Relaxed crystal structures

Li2HfI6 (R-3), relaxed in r2SCAN+D4:
{"group": "R-3", "cell": {"a": 7.238, "c": 20.681}, "sites": [["Li", "6c", 0, 0, 0.3328], ["Hf", "3a", 0, 0, 0], ["I", "18f", 0.0017, 0.321, 0.0804]]}

LiBiBr4 (C2/m), relaxed in r2SCAN+D4:
{"group": "C2/m", "cell": {"a": 14.597, "b": 4.079, "c": 6.998, "beta": 118.49}, "sites": [["Li", "2a", 0, 0, 0], ["Bi", "2d", 0, 0.5, 0.5], ["Br", "4i", 0.1304, 0, 0.8014], ["Br", "4i", 0.383, 0, 0.7258]]}

Li4OBr2 (I4/mmm), relaxed in r2SCAN+D4:
{"group": "I4/mmm", "cell": {"a": 3.901, "c": 13.636}, "sites": [["Li", "4c", 0, 0.5, 0], ["Li", "4e", 0, 0, 0.1381], ["O", "2a", 0, 0, 0], ["Br", "4e", 0, 0, 0.3478]]}

LiYI4 (P2/m), relaxed in r2SCAN+D4:
{"group": "P2/m", "cell": {"a": 7.431, "b": 4.331, "c": 7.444, "beta": 108.62}, "sites": [["Li", "1a", 0, 0, 0], ["Y", "1e", 0.5, 0.5, 0], ["I", "2m", 0.2563, 0, 0.7461], ["I", "2n", 0.2405, 0.5, 0.2339]]}

Li4OI2 (I4/mmm), relaxed in r2SCAN+rVV10:
{"group": "I4/mmm", "cell": {"a": 4.073, "c": 15.432}, "sites": [["Li", "4c", 0, 0.5, 0], ["Li", "4e", 0, 0, 0.1198], ["O", "2a", 0, 0, 0], ["I", "4e", 0, 0, 0.3506]]}
